Relaxed structures from a DFT study of gaseous ScH2(NH2); name: amidodihydridoscandium

They can include metastable forms and fragments. An ion may have rearranged or come apart. Learned potentials proposed many of the starting structures.

The neutral form of ScH2(NH2) (4 H, 1 N and 1 Sc atoms, singlet), relaxed in ωB97X-D3(BJ):
6
pbc="F F F"
Sc -0.69 0.153 0.53
H -1.784 1.588 0.173
H -0.98 -0.975 1.955
N 0.841 -0.185 -0.647
H 1.525 -0.926 -0.537
H 1.088 0.346 -1.474

The cation of ScH2(NH2) (4 H, 1 N and 1 Sc atoms, charge +1, doublet), relaxed in ωB97X-D3(BJ):
6
pbc="F F F"
Sc -1.279 -1.115 0.048
H 0.261 1.164 0.08
H -1.335 -0.887 1.82
N 0.428 0.307 -0.451
H 1.305 -0.069 -0.089
H 0.62 0.6 -1.408

The anion of ScH2(NH2) (4 H, 1 N and 1 Sc atoms, charge -1, doublet), relaxed in ωB97X-D3(BJ):
6
pbc="F F F"
Sc 0.066 0.447 -0.878
H 0.249 -0.902 -2.249
H 1.41 1.831 -0.769
N -0.443 -0.324 0.947
H -0.352 0.145 1.84
H -0.93 -1.198 1.11

The neutral form of ScH(NH2) (3 H, 1 N and 1 Sc atoms, doublet), relaxed in ωB97X-D3(BJ):
5
pbc="F F F"
Sc -0.064 -0.426 -1.183
H -0.683 0.915 -2.265
N 0.197 -0.205 0.755
H 0.512 -0.922 1.4
H 0.038 0.638 1.293

The cation of ScH(NH2) (3 H, 1 N and 1 Sc atoms, charge +1, triplet), relaxed in ωB97X-D3(BJ):
5
pbc="F F F"
Sc 1.396 -0.345 -1.524
H -0.992 0.511 -0.166
N -0.15 0.037 0.164
H -0.473 -0.822 0.61
H 0.219 0.619 0.916

The anion of ScH(NH2) (3 H, 1 N and 1 Sc atoms, charge -1, singlet), relaxed in ωB97X-D3(BJ):
5
pbc="F F F"
Sc -0.041 -0.488 -1.221
H -0.685 0.974 -2.252
N 0.188 -0.192 0.765
H 0.534 -0.922 1.379
H 0.004 0.628 1.329
